Relaxed crystal structures

AlSF (P42/mmc), relaxed in r2SCAN:
{"group": "P4_2/mmc", "cell": {"a": 3.609, "c": 6.485}, "sites": [["Al", "2c", 0, 0.5, 0], ["S", "2e", 0, 0, 0.25], ["F", "2b", 0.5, 0.5, 0]]}

RhSF (P42/mmc), relaxed in r2SCAN:
{"group": "P4_2/mmc", "cell": {"a": 3.896, "c": 5.716}, "sites": [["Rh", "2c", 0, 0.5, 0], ["S", "2e", 0, 0, 0.25], ["F", "2b", 0.5, 0.5, 0]]}

ScSF (P42/mmc), relaxed in r2SCAN:
{"group": "P4_2/mmc", "cell": {"a": 3.964, "c": 6.886}, "sites": [["Sc", "2c", 0, 0.5, 0], ["S", "2e", 0, 0, 0.25], ["F", "2b", 0.5, 0.5, 0]]}

Al2SF4 (P42/n), relaxed in r2SCAN:
{"group": "P4_2/n", "origin": 2, "cell": {"a": 7.445, "c": 6.26}, "sites": [["Al", "8g", 0.8466, 0.0302, 0.8655], ["S", "4e", 0.75, 0.25, 0.1166], ["F", "8g", 0.0793, 0.1112, 0.9109], ["F", "8g", 0.6266, 0.9253, 0.8392]]}

ZrSF2 (Pmma), relaxed in r2SCAN:
{"group": "Pmma", "cell": {"a": 4.897, "b": 4.142, "c": 6.914}, "sites": [["Zr", "2e", 0.25, 0, 0.2504], ["S", "2e", 0.25, 0, 0.8814], ["F", "2c", 0, 0, 0.5], ["F", "2f", 0.25, 0.5, 0.2811]]}

AlSF (P42/mmc), relaxed in PBEsol:
{"group": "P4_2/mmc", "cell": {"a": 3.616, "c": 6.458}, "sites": [["Al", "2c", 0, 0.5, 0], ["S", "2e", 0, 0, 0.25], ["F", "2b", 0.5, 0.5, 0]]}

AlSF (P-6m2), relaxed in r2SCAN:
{"group": "P-6m2", "cell": {"a": 3.971, "c": 3.689}, "sites": [["Al", "1a", 0, 0, 0], ["S", "1c", "1/3", "2/3", 0], ["F", "1b", 0, 0, 0.5]]}

AlSF (P3m1), relaxed in r2SCAN:
{"group": "P3m1", "cell": {"a": 3.62, "c": 5.151}, "sites": [["Al", "1a", 0, 0, 0], ["S", "1b", "1/3", "2/3", 0.8236], ["F", "1a", 0, 0, 0.3203]]}
